Relaxed structures from a DFT study of Mg at the Σ7 (321)[-111] symmetric tilt grain boundary in fcc Cu

They can include metastable forms and reference structures, such as a clean host or a free molecule. Learned potentials proposed many of the starting structures, and made any amorphous part.

A periodic cell (Cu199Mg), relaxed in r2SCAN with the first 32 atoms held:
200
Lattice="8.2576 -3.8621 0 8.2576 7.7243 0 0 0 24.3917" pbc="T T T"
Cu 5.228 -0.902 0.662
Cu 3.164 2.96 0.662
Cu 9.357 2.96 0.662
Cu 7.293 6.822 0.662
Cu 3.298 0.558 1.048
Cu 9.491 0.558 1.048
Cu 7.427 4.42 1.048
Cu 13.62 4.42 1.048
Cu 9.492 -2.159 1.667
Cu 7.427 1.703 1.667
Cu 13.621 1.704 1.667
Cu 11.556 5.566 1.667
Cu 7.43 -0.774 1.836
Cu 5.365 3.088 1.836
Cu 11.559 3.088 1.836
Cu 9.494 6.95 1.836
Cu 4.968 -0.919 22.712
Cu 11.162 -0.919 22.712
Cu 9.097 2.943 22.712
Cu 15.29 2.943 22.712
Cu 6.919 -2.384 23.582
Cu 4.854 1.478 23.582
Cu 11.048 1.478 23.582
Cu 8.983 5.34 23.582
Cu 0.879 0.191 23.867
Cu 7.073 0.191 23.867
Cu 5.008 4.053 23.867
Cu 11.202 4.053 23.867
Cu 2.865 -1.233 23.986
Cu 9.059 -1.233 23.986
Cu 6.994 2.629 23.986
Cu 13.188 2.629 23.986
Cu 7.419 -3.18 2.492
Cu 5.358 0.682 2.494
Cu 11.551 0.681 2.494
Cu 9.484 4.541 2.489
Cu 5.37 -1.784 3.004
Cu 3.308 2.08 3.006
Cu 9.501 2.075 3.004
Cu 7.432 5.94 3.001
Cu 3.267 -0.416 3.413
Cu 9.462 -0.417 3.418
Cu 7.394 3.444 3.411
Cu 13.585 3.442 3.412
Cu 1.211 0.917 3.94
Cu 7.407 0.917 3.944
Cu 5.338 4.77 3.944
Cu 11.529 4.766 3.942
Cu 7.41 -1.535 4.375
Cu 5.347 2.324 4.38
Cu 11.537 2.315 4.381
Cu 9.472 6.182 4.36
Cu 11.516 -0.152 4.889
Cu 5.322 -0.147 4.88
Cu 9.449 3.701 4.876
Cu 15.639 3.713 4.874
Cu 3.263 1.222 5.368
Cu 9.457 1.216 5.376
Cu 7.385 5.08 5.357
Cu 13.58 5.077 5.359
Cu 3.245 -1.275 5.802
Cu 9.445 -1.265 5.824
Cu 7.381 2.602 5.817
Cu 13.568 2.588 5.811
Cu 1.187 0.098 6.277
Cu 7.382 0.115 6.297
Cu 11.507 3.946 6.309
Cu 5.312 3.961 6.316
Cu 7.366 -2.364 6.788
Cu 5.301 1.499 6.807
Cu 11.487 1.48 6.822
Cu 9.428 5.33 6.764
Cu 5.289 -0.975 7.228
Cu 7.362 6.754 7.234
Cu 3.23 2.89 7.264
Cu 9.429 2.877 7.26
Cu 3.239 0.363 7.747
Cu 13.559 4.237 7.741
Cu 9.421 0.358 7.797
Cu 7.356 4.251 7.758
Cu 9.408 -2.144 8.201
Cu 7.346 1.764 8.197
Cu 13.54 1.756 8.189
Cu 11.476 5.591 8.177
Cu 9.438 6.947 8.603
Cu 7.32 -0.702 8.656
Cu 5.288 3.138 8.724
Cu 11.481 3.113 8.722
Cu 7.329 -3.127 9.242
Cu 9.365 4.559 9.233
Cu 5.254 0.694 9.251
Cu 11.425 0.686 9.304
Cu 5.284 -1.763 9.543
Cu 3.236 2.071 9.548
Cu 9.402 2.104 9.59
Cu 7.37 6.006 9.568
Cu 13.543 3.369 10.117
Cu 3.222 -0.568 10.159
Cu 7.333 3.362 10.151
Mg 9.259 -0.79 10.47
Cu 1.115 0.56 10.527
Cu 7.29 0.925 10.537
Cu 5.267 4.789 10.519
Cu 11.395 4.754 10.518
Cu 11.664 2.441 11.528
Cu 5.421 2.427 11.565
Cu 5.233 -0.121 11.696
Cu 11.52 -0.121 11.75
Cu 3.197 1.281 11.711
Cu 9.384 3.731 11.696
Cu 15.535 3.738 11.729
Cu 7.366 5.143 11.728
Cu 13.471 5.128 11.706
Cu 9.497 1.328 11.776
Cu 9.527 6.247 11.914
Cu 7.277 -1.458 12.215
Cu 9.267 -2.887 12.869
Cu 7.223 0.96 12.885
Cu 5.166 4.803 12.888
Cu 11.337 4.764 12.897
Cu 3.072 -0.487 13.278
Cu 9.265 -0.45 13.322
Cu 7.154 3.357 13.256
Cu 13.352 3.356 13.273
Cu 5.111 -1.718 13.855
Cu 3.038 2.155 13.861
Cu 9.206 2.165 13.909
Cu 7.159 6.011 13.867
Cu 5.083 0.771 14.108
Cu 11.276 0.786 14.123
Cu 9.194 4.625 14.108
Cu 7.14 -3.125 14.165
Cu 7.154 -0.669 14.721
Cu 5.083 3.191 14.705
Cu 11.271 3.19 14.732
Cu 9.224 7.05 14.679
Cu 9.189 -2.061 15.23
Cu 7.115 1.804 15.233
Cu 13.319 1.802 15.227
Cu 11.255 5.663 15.219
Cu 3.011 0.432 15.641
Cu 7.138 4.286 15.644
Cu 9.201 0.438 15.678
Cu 13.327 4.289 15.653
Cu 5.058 -0.911 16.152
Cu 11.252 -0.907 16.154
Cu 15.385 2.947 16.161
Cu 9.186 2.959 16.183
Cu 7.109 -2.316 16.611
Cu 5.043 1.546 16.598
Cu 11.242 1.549 16.611
Cu 9.178 5.412 16.592
Cu 0.923 0.152 17.091
Cu 7.111 0.155 17.107
Cu 5.05 4.016 17.1
Cu 11.244 4.023 17.11
Cu 2.976 -1.215 17.583
Cu 9.167 -1.219 17.591
Cu 7.101 2.644 17.593
Cu 13.298 2.645 17.59
Cu 2.97 1.268 18.025
Cu 9.163 1.269 18.043
Cu 7.102 5.128 18.027
Cu 13.294 5.132 18.032
Cu 5.024 -0.1 18.526
Cu 11.218 -0.101 18.527
Cu 9.154 3.767 18.534
Cu 15.349 3.761 18.527
Cu 7.09 -1.494 19.018
Cu 5.025 2.368 19.012
Cu 11.22 2.37 19.017
Cu 9.156 6.231 19.009
Cu 9.144 -2.894 19.47
Cu 7.077 0.969 19.477
Cu 13.273 0.97 19.472
Cu 11.209 4.835 19.475
Cu 2.941 -0.382 19.962
Cu 9.134 -0.384 19.967
Cu 7.069 3.479 19.966
Cu 13.264 3.48 19.965
Cu 5.009 -1.757 20.392
Cu 2.944 2.103 20.389
Cu 9.137 2.105 20.395
Cu 7.074 5.966 20.389
Cu 7.054 -3.13 20.921
Cu 4.988 0.733 20.921
Cu 11.183 0.732 20.921
Cu 9.118 4.597 20.922
Cu 7.07 -0.697 21.462
Cu 5.005 3.166 21.458
Cu 11.2 3.166 21.459
Cu 9.135 7.028 21.458
Cu 9.101 -2.09 21.796
Cu 7.035 1.773 21.798
Cu 13.229 1.774 21.796
Cu 11.165 5.636 21.797
Cu 2.914 0.504 22.334
Cu 9.107 0.504 22.335
Cu 7.042 4.367 22.334
Cu 13.236 4.367 22.335

A periodic cell (Cu199Mg), relaxed in r2SCAN with the first 32 atoms held:
200
Lattice="8.2576 -3.8621 0 8.2576 7.7243 0 0 0 24.3917" pbc="T T T"
Cu 5.228 -0.902 0.662
Cu 3.164 2.96 0.662
Cu 9.357 2.96 0.662
Cu 7.293 6.822 0.662
Cu 3.298 0.558 1.048
Cu 9.491 0.558 1.048
Cu 7.427 4.42 1.048
Cu 13.62 4.42 1.048
Cu 9.492 -2.159 1.667
Cu 7.427 1.703 1.667
Cu 13.621 1.704 1.667
Cu 11.556 5.566 1.667
Cu 7.43 -0.774 1.836
Cu 5.365 3.088 1.836
Cu 11.559 3.088 1.836
Cu 9.494 6.95 1.836
Cu 4.968 -0.919 22.712
Cu 11.162 -0.919 22.712
Cu 9.097 2.943 22.712
Cu 15.29 2.943 22.712
Cu 6.919 -2.384 23.582
Cu 4.854 1.478 23.582
Cu 11.048 1.478 23.582
Cu 8.983 5.34 23.582
Cu 0.879 0.191 23.867
Cu 7.073 0.191 23.867
Cu 5.008 4.053 23.867
Cu 11.202 4.053 23.867
Cu 2.865 -1.233 23.986
Cu 9.059 -1.233 23.986
Cu 6.994 2.629 23.986
Cu 13.188 2.629 23.986
Cu 7.427 -3.179 2.498
Cu 5.363 0.686 2.495
Cu 11.557 0.683 2.497
Cu 9.491 4.546 2.494
Cu 5.382 -1.778 3.004
Cu 3.316 2.084 3.005
Cu 9.508 2.082 3.004
Cu 7.444 5.943 3.009
Cu 3.278 -0.411 3.408
Cu 9.473 -0.412 3.413
Cu 7.407 3.451 3.415
Cu 13.604 3.451 3.414
Cu 1.226 0.919 3.946
Cu 7.419 0.921 3.945
Cu 11.55 4.785 3.939
Cu 5.357 4.782 3.954
Cu 7.43 -1.53 4.376
Cu 5.363 2.335 4.38
Cu 11.558 2.336 4.366
Cu 9.492 6.193 4.377
Cu 5.342 -0.139 4.881
Cu 11.539 -0.141 4.888
Cu 9.472 3.722 4.881
Cu 15.669 3.72 4.889
Cu 3.286 1.23 5.358
Cu 9.476 1.23 5.362
Cu 7.414 5.092 5.378
Cu 13.613 5.098 5.362
Cu 9.473 -1.253 5.813
Cu 3.282 -1.25 5.804
Cu 7.404 2.611 5.814
Cu 13.606 2.611 5.813
Cu 1.222 0.116 6.31
Cu 7.399 0.111 6.304
Cu 5.342 3.977 6.333
Cu 11.543 3.989 6.289
Cu 7.406 -2.355 6.8
Cu 5.331 1.508 6.799
Cu 11.529 1.519 6.78
Cu 9.469 5.369 6.799
Cu 9.466 2.901 7.246
Cu 5.34 -0.96 7.257
Cu 3.274 2.893 7.26
Cu 7.418 6.769 7.267
Cu 3.277 0.395 7.743
Cu 9.44 0.389 7.748
Cu 13.605 4.263 7.745
Cu 7.412 4.255 7.772
Cu 9.458 -2.091 8.194
Cu 7.379 1.763 8.18
Cu 13.617 1.782 8.186
Cu 11.526 5.655 8.178
Cu 7.39 -0.727 8.71
Cu 5.355 3.127 8.739
Cu 11.512 3.213 8.655
Cu 9.47 7.013 8.704
Cu 5.308 0.691 9.248
Cu 7.363 -3.152 9.264
Cu 9.433 4.6 9.259
Mg 11.493 0.756 9.373
Cu 5.338 -1.771 9.595
Cu 3.269 2.043 9.605
Cu 9.398 2.158 9.569
Cu 7.421 5.981 9.618
Cu 3.264 -0.521 10.134
Cu 13.547 3.341 10.124
Cu 9.402 -0.571 10.178
Cu 7.385 3.372 10.168
Cu 1.175 0.882 10.531
Cu 7.382 0.91 10.515
Cu 11.506 4.759 10.521
Cu 5.416 4.797 10.583
Cu 5.431 2.369 11.398
Cu 7.487 -1.491 11.489
Cu 9.614 6.26 11.451
Cu 11.689 2.414 11.635
Cu 5.29 -0.195 11.681
Cu 9.531 1.23 11.731
Cu 9.455 3.668 11.679
Cu 15.603 3.673 11.696
Cu 11.505 -0.23 11.802
Cu 3.285 1.208 11.794
Cu 7.511 5.108 11.819
Cu 13.598 5.079 11.773
Cu 0.979 0.885 12.878
Cu 7.183 0.873 12.856
Cu 5.136 4.779 12.907
Cu 11.312 4.761 12.878
Cu 9.152 -0.555 13.237
Cu 7.059 3.279 13.222
Cu 2.94 -0.563 13.28
Cu 13.298 3.338 13.315
Cu 9.135 2.133 13.841
Cu 5.01 -1.719 13.871
Cu 2.933 2.125 13.894
Cu 7.077 6.016 13.892
Cu 9.119 4.614 14.05
Cu 7.071 -3.094 14.075
Cu 4.997 0.758 14.051
Cu 11.192 0.756 14.094
Cu 7.069 -0.69 14.702
Cu 4.995 3.165 14.707
Cu 11.191 3.166 14.702
Cu 9.131 7.03 14.718
Cu 9.105 -2.084 15.219
Cu 7.042 1.772 15.199
Cu 13.236 1.777 15.238
Cu 11.169 5.629 15.222
Cu 2.942 0.401 15.641
Cu 9.134 0.408 15.62
Cu 7.066 4.261 15.615
Cu 13.261 4.276 15.648
Cu 9.119 2.932 16.136
Cu 4.993 -0.924 16.152
Cu 11.184 -0.924 16.163
Cu 15.312 2.941 16.165
Cu 7.046 -2.33 16.593
Cu 4.983 1.526 16.584
Cu 11.171 1.528 16.596
Cu 9.104 5.382 16.584
Cu 0.864 0.138 17.1
Cu 7.059 0.141 17.091
Cu 4.993 3.998 17.099
Cu 11.182 3.996 17.097
Cu 2.918 -1.238 17.579
Cu 9.113 -1.231 17.578
Cu 7.05 2.628 17.567
Cu 13.24 2.63 17.588
Cu 2.923 1.252 18.022
Cu 9.114 1.253 18.017
Cu 7.049 5.112 18.017
Cu 13.242 5.116 18.025
Cu 4.98 -0.113 18.518
Cu 11.173 -0.112 18.524
Cu 9.107 3.746 18.514
Cu 15.301 3.751 18.524
Cu 7.05 -1.504 19.008
Cu 4.986 2.355 19.004
Cu 11.177 2.355 19.011
Cu 9.112 6.216 19.004
Cu 9.107 -2.902 19.47
Cu 7.043 0.961 19.465
Cu 13.236 0.959 19.471
Cu 11.17 4.82 19.469
Cu 2.909 -0.394 19.957
Cu 9.103 -0.392 19.959
Cu 7.039 3.468 19.954
Cu 13.231 3.47 19.963
Cu 4.979 -1.767 20.389
Cu 2.916 2.095 20.388
Cu 9.108 2.095 20.387
Cu 7.044 5.956 20.386
Cu 7.031 -3.136 20.916
Cu 4.967 0.725 20.913
Cu 11.16 0.725 20.918
Cu 9.095 4.586 20.912
Cu 7.055 -0.702 21.452
Cu 4.991 3.158 21.452
Cu 11.184 3.159 21.455
Cu 9.119 7.021 21.451
Cu 9.084 -2.095 21.797
Cu 7.02 1.767 21.795
Cu 13.213 1.766 21.798
Cu 11.147 5.629 21.796
Cu 2.905 0.5 22.331
Cu 9.097 0.501 22.332
Cu 7.034 4.362 22.329
Cu 13.226 4.363 22.334

A periodic cell (Cu199Mg), relaxed in r2SCAN with the first 32 atoms held:
200
Lattice="8.2576 -3.8621 0 8.2576 7.7243 0 0 0 24.3917" pbc="T T T"
Cu 5.228 -0.902 0.662
Cu 3.164 2.96 0.662
Cu 9.357 2.96 0.662
Cu 7.293 6.822 0.662
Cu 3.298 0.558 1.048
Cu 9.491 0.558 1.048
Cu 7.427 4.42 1.048
Cu 13.62 4.42 1.048
Cu 9.492 -2.159 1.667
Cu 7.427 1.703 1.667
Cu 13.621 1.704 1.667
Cu 11.556 5.566 1.667
Cu 7.43 -0.774 1.836
Cu 5.365 3.088 1.836
Cu 11.559 3.088 1.836
Cu 9.494 6.95 1.836
Cu 4.968 -0.919 22.712
Cu 11.162 -0.919 22.712
Cu 9.097 2.943 22.712
Cu 15.29 2.943 22.712
Cu 6.919 -2.384 23.582
Cu 4.854 1.478 23.582
Cu 11.048 1.478 23.582
Cu 8.983 5.34 23.582
Cu 0.879 0.191 23.867
Cu 7.073 0.191 23.867
Cu 5.008 4.053 23.867
Cu 11.202 4.053 23.867
Cu 2.865 -1.233 23.986
Cu 9.059 -1.233 23.986
Cu 6.994 2.629 23.986
Cu 13.188 2.629 23.986
Cu 7.431 -3.18 2.495
Cu 5.367 0.685 2.494
Cu 11.562 0.684 2.497
Cu 9.496 4.547 2.489
Cu 5.387 -1.78 3.002
Cu 3.323 2.084 3.005
Cu 9.518 2.083 3.002
Cu 7.451 5.943 3.004
Cu 3.289 -0.411 3.409
Cu 9.485 -0.412 3.41
Cu 7.419 3.45 3.41
Cu 13.611 3.448 3.412
Cu 1.239 0.918 3.942
Cu 7.434 0.919 3.941
Cu 5.37 4.781 3.947
Cu 11.562 4.78 3.941
Cu 7.443 -1.531 4.369
Cu 5.379 2.333 4.374
Cu 11.572 2.331 4.377
Cu 9.507 6.192 4.368
Cu 5.362 -0.139 4.878
Cu 11.559 -0.139 4.889
Cu 9.492 3.724 4.871
Cu 15.683 3.716 4.882
Cu 3.306 1.235 5.361
Cu 9.501 1.231 5.356
Cu 7.435 5.091 5.366
Cu 13.628 5.093 5.357
Cu 3.303 -1.254 5.798
Cu 9.497 -1.255 5.802
Cu 7.431 2.609 5.804
Cu 13.625 2.605 5.811
Cu 1.24 0.107 6.3
Cu 7.435 0.113 6.299
Cu 5.373 3.975 6.316
Cu 11.566 3.976 6.305
Cu 7.43 -2.359 6.782
Cu 5.362 1.51 6.79
Cu 11.559 1.508 6.805
Cu 9.493 5.371 6.788
Cu 5.369 -0.96 7.246
Cu 9.499 2.909 7.225
Cu 3.309 2.907 7.265
Cu 7.434 6.759 7.261
Cu 3.303 0.397 7.73
Cu 9.503 0.393 7.73
Cu 13.633 4.261 7.734
Cu 7.438 4.251 7.756
Cu 9.496 -2.103 8.16
Cu 7.42 1.767 8.172
Cu 13.623 1.764 8.185
Cu 11.563 5.638 8.167
Cu 7.435 -0.727 8.68
Cu 5.375 3.141 8.721
Cu 11.573 3.149 8.708
Cu 9.505 7.007 8.703
Cu 7.426 -3.15 9.232
Cu 5.329 0.698 9.216
Cu 9.487 4.576 9.217
Cu 11.535 0.717 9.278
Cu 9.493 2.112 9.529
Cu 5.39 -1.76 9.589
Cu 3.315 2.093 9.593
Cu 7.463 5.956 9.598
Cu 3.297 -0.482 10.103
Cu 9.483 -0.512 10.081
Cu 13.661 3.388 10.084
Cu 7.446 3.353 10.153
Cu 1.226 0.938 10.511
Cu 7.382 0.889 10.494
Cu 5.386 4.788 10.522
Cu 11.566 4.819 10.501
Cu 7.547 -1.463 11.407
Cu 5.486 2.347 11.358
Cu 11.783 2.46 11.377
Cu 9.609 6.298 11.383
Cu 9.487 3.782 11.615
Cu 5.293 -0.21 11.665
Cu 11.595 -0.225 11.666
Cu 15.644 3.682 11.667
Cu 3.321 1.217 11.792
Mg 9.564 1.28 11.817
Cu 7.469 5.115 11.801
Cu 13.657 5.081 11.784
Cu 0.975 0.891 12.862
Cu 7.114 0.869 12.875
Cu 13.36 0.926 12.874
Cu 11.316 4.756 12.859
Cu 7.029 3.283 13.209
Cu 2.904 -0.571 13.255
Cu 9.044 -0.589 13.317
Cu 13.249 3.325 13.289
Cu 4.974 -1.712 13.866
Cu 2.887 2.154 13.864
Cu 7.039 6.022 13.876
Cu 7.042 -3.082 14.043
Cu 9.04 2.156 13.971
Cu 9.097 4.627 14.016
Cu 4.933 0.76 14.052
Cu 11.149 0.75 14.073
Cu 7.007 -0.687 14.741
Cu 4.958 3.173 14.689
Cu 11.145 3.166 14.696
Cu 9.096 7.031 14.704
Cu 9.069 -2.105 15.237
Cu 6.973 1.773 15.224
Cu 13.202 1.776 15.219
Cu 11.135 5.63 15.208
Cu 2.904 0.405 15.623
Cu 7.045 4.262 15.601
Cu 13.232 4.275 15.629
Cu 9.093 0.398 15.657
Cu 4.951 -0.924 16.157
Cu 11.152 -0.927 16.153
Cu 9.09 2.948 16.203
Cu 15.283 2.941 16.153
Cu 7.012 -2.336 16.599
Cu 4.939 1.527 16.589
Cu 11.142 1.528 16.588
Cu 9.079 5.389 16.58
Cu 0.835 0.131 17.103
Cu 7.022 0.14 17.111
Cu 4.967 3.999 17.086
Cu 11.163 4.003 17.096
Cu 2.892 -1.235 17.574
Cu 9.085 -1.237 17.587
Cu 7.019 2.63 17.579
Cu 13.217 2.629 17.575
Cu 2.893 1.25 18.02
Cu 9.089 1.251 18.034
Cu 7.027 5.112 18.01
Cu 13.219 5.116 18.023
Cu 4.954 -0.113 18.524
Cu 11.152 -0.113 18.517
Cu 15.279 3.747 18.522
Cu 9.088 3.756 18.536
Cu 7.028 -1.507 19.014
Cu 4.963 2.356 19.004
Cu 11.159 2.357 19.006
Cu 9.093 6.217 19.007
Cu 9.087 -2.904 19.472
Cu 7.022 0.961 19.475
Cu 13.219 0.96 19.463
Cu 11.155 4.824 19.47
Cu 2.893 -0.393 19.959
Cu 9.087 -0.394 19.964
Cu 7.022 3.47 19.959
Cu 13.216 3.469 19.958
Cu 4.965 -1.767 20.39
Cu 2.901 2.095 20.386
Cu 9.095 2.095 20.393
Cu 7.03 5.955 20.386
Cu 7.019 -3.138 20.917
Cu 4.954 0.726 20.917
Cu 11.149 0.725 20.914
Cu 9.085 4.59 20.921
Cu 4.982 3.16 21.449
Cu 7.048 -0.703 21.454
Cu 11.177 3.16 21.451
Cu 9.111 7.022 21.451
Cu 9.076 -2.097 21.799
Cu 7.01 1.766 21.8
Cu 13.205 1.766 21.796
Cu 11.141 5.629 21.799
Cu 2.899 0.501 22.333
Cu 9.093 0.501 22.335
Cu 7.027 4.362 22.333
Cu 13.221 4.362 22.333

A slab (Cu199Mg), relaxed in r2SCAN with the first 32 atoms held:
200
Lattice="8.2576 -3.8621 0 8.2576 7.7243 0 0 0 36.37" pbc="T T F"
Cu 4.974 -0.899 16.291
Cu 11.168 -0.899 16.291
Cu 9.103 2.963 16.291
Cu 15.297 2.963 16.291
Cu 6.921 -2.365 17.173
Cu 4.856 1.497 17.173
Cu 11.05 1.497 17.173
Cu 8.985 5.359 17.173
Cu 0.884 0.216 17.443
Cu 7.078 0.216 17.443
Cu 5.014 4.078 17.443
Cu 11.207 4.078 17.443
Cu 2.869 -1.207 17.562
Cu 9.063 -1.207 17.562
Cu 6.998 2.655 17.562
Cu 13.192 2.655 17.562
Cu 5.237 -0.889 18.631
Cu 11.431 -0.889 18.631
Cu 9.366 2.973 18.631
Cu 15.559 2.973 18.631
Cu 3.312 0.571 19.028
Cu 9.506 0.571 19.028
Cu 7.441 4.433 19.028
Cu 13.635 4.433 19.028
Cu 9.502 -2.153 19.629
Cu 7.438 1.709 19.629
Cu 13.631 1.709 19.629
Cu 11.566 5.571 19.629
Cu 7.442 -0.772 19.793
Cu 5.377 3.09 19.793
Cu 11.571 3.09 19.793
Cu 9.506 6.952 19.793
Cu 9.111 -2.841 6.508
Cu 7.048 1.021 6.508
Cu 13.241 1.021 6.508
Cu 11.176 4.883 6.508
Cu 2.886 -0.374 6.901
Cu 9.079 -0.374 6.901
Cu 7.015 3.488 6.9
Cu 13.208 3.488 6.9
Cu 4.95 -1.745 7.31
Cu 2.886 2.117 7.31
Cu 9.079 2.117 7.31
Cu 7.015 5.979 7.31
Cu 7.003 -3.139 7.754
Cu 4.939 0.723 7.754
Cu 11.132 0.723 7.754
Cu 9.068 4.585 7.754
Cu 6.99 -0.69 8.221
Cu 4.926 3.172 8.221
Cu 11.119 3.172 8.221
Cu 9.055 7.034 8.221
Cu 9.06 -2.032 8.762
Cu 6.996 1.83 8.762
Cu 13.189 1.83 8.762
Cu 11.125 5.692 8.762
Cu 2.886 0.46 9.226
Cu 9.079 0.46 9.226
Cu 7.015 4.322 9.226
Cu 13.208 4.322 9.225
Cu 4.956 -0.919 9.695
Cu 11.149 -0.919 9.695
Cu 9.084 2.943 9.695
Cu 15.278 2.943 9.695
Cu 7.016 -2.303 10.172
Cu 4.952 1.559 10.172
Cu 11.145 1.559 10.172
Cu 9.081 5.421 10.172
Cu 0.828 0.166 10.642
Cu 7.021 0.166 10.642
Cu 4.956 4.028 10.642
Cu 11.15 4.028 10.642
Cu 2.895 -1.209 11.129
Cu 9.089 -1.209 11.13
Cu 7.024 2.653 11.13
Cu 13.218 2.653 11.129
Cu 2.896 1.278 11.598
Cu 9.089 1.278 11.598
Cu 7.025 5.14 11.598
Cu 13.218 5.14 11.597
Cu 4.959 -0.094 12.08
Cu 11.152 -0.094 12.08
Cu 9.088 3.768 12.08
Cu 15.281 3.768 12.08
Cu 7.031 -1.478 12.573
Cu 4.967 2.384 12.573
Cu 11.16 2.384 12.573
Cu 9.095 6.246 12.573
Cu 9.09 -2.877 13.033
Cu 7.026 0.985 13.033
Cu 13.219 0.985 13.033
Cu 11.154 4.848 13.033
Cu 2.896 -0.373 13.523
Cu 9.089 -0.373 13.523
Cu 7.024 3.489 13.523
Cu 13.218 3.489 13.523
Cu 4.97 -1.743 13.963
Cu 2.906 2.119 13.963
Cu 9.099 2.119 13.963
Cu 7.035 5.981 13.963
Cu 7.026 -3.118 14.481
Cu 4.961 0.744 14.481
Cu 11.155 0.744 14.481
Cu 9.091 4.606 14.481
Cu 7.052 -0.683 15.02
Cu 4.987 3.179 15.02
Cu 11.181 3.179 15.02
Cu 9.116 7.041 15.02
Cu 9.081 -2.077 15.37
Cu 7.016 1.785 15.37
Cu 13.21 1.786 15.37
Cu 11.146 5.648 15.37
Cu 2.907 0.518 15.897
Cu 9.1 0.519 15.898
Cu 7.036 4.381 15.897
Cu 13.229 4.38 15.897
Cu 7.444 -3.176 20.477
Cu 5.38 0.687 20.478
Cu 11.574 0.687 20.477
Cu 9.509 4.549 20.476
Cu 5.397 -1.774 20.98
Cu 3.333 2.089 20.98
Cu 9.527 2.088 20.983
Cu 7.462 5.95 20.98
Cu 3.297 -0.412 21.387
Cu 9.492 -0.411 21.391
Cu 13.62 3.449 21.389
Cu 7.427 3.45 21.39
Cu 1.248 0.927 21.917
Cu 7.444 0.927 21.917
Cu 5.378 4.788 21.919
Cu 11.571 4.786 21.918
Cu 7.451 -1.522 22.346
Cu 5.388 2.342 22.348
Cu 11.581 2.341 22.347
Cu 9.515 6.202 22.345
Cu 5.368 -0.14 22.865
Cu 11.563 -0.138 22.867
Cu 9.499 3.723 22.866
Cu 15.689 3.72 22.865
Cu 3.311 1.234 23.332
Cu 9.507 1.235 23.343
Cu 7.442 5.096 23.337
Cu 13.633 5.093 23.334
Cu 3.305 -1.252 23.789
Cu 9.499 -1.248 23.796
Cu 7.438 2.615 23.796
Cu 13.629 2.612 23.795
Cu 1.241 0.12 24.284
Cu 7.439 0.124 24.286
Cu 5.375 3.987 24.295
Cu 11.566 3.984 24.295
Cu 7.435 -2.355 24.758
Cu 5.373 1.514 24.758
Cu 11.569 1.515 24.763
Cu 9.502 5.374 24.762
Cu 5.367 -0.981 25.24
Cu 3.308 2.888 25.245
Cu 7.434 6.747 25.249
Cu 9.502 2.886 25.252
Cu 3.297 0.393 25.711
Cu 9.499 0.401 25.735
Cu 7.436 4.259 25.731
Cu 13.625 4.255 25.729
Cu 9.492 -2.08 26.186
Cu 7.431 1.79 26.188
Cu 13.622 1.787 26.199
Cu 11.558 5.648 26.194
Cu 7.43 -0.702 26.658
Cu 5.373 3.171 26.685
Cu 11.557 3.168 26.692
Cu 9.497 7.035 26.678
Cu 7.428 -3.169 27.145
Cu 5.341 0.685 27.12
Cu 11.556 0.696 27.142
Cu 9.495 4.555 27.138
Cu 5.348 -1.801 27.607
Cu 3.278 2.055 27.597
Cu 7.411 5.921 27.613
Cu 9.47 2.049 27.651
Cu 3.274 -0.455 28.142
Cu 9.47 -0.452 28.139
Cu 7.413 3.396 28.166
Cu 13.594 3.401 28.153
Cu 7.373 0.933 28.548
Cu 1.221 0.967 28.615
Cu 5.359 4.819 28.62
Cu 11.556 4.822 28.617
Cu 7.437 -1.498 29.074
Cu 5.371 2.336 29.062
Cu 11.536 2.334 29.079
Cu 9.496 6.232 29.063
Cu 11.581 -0.156 29.447
Cu 5.353 -0.145 29.47
Cu 15.684 3.725 29.469
Cu 9.509 3.767 29.46
Cu 3.327 1.258 29.862
Cu 7.471 5.12 29.873
Cu 13.663 5.117 29.865
Mg 9.35 1.175 30.197
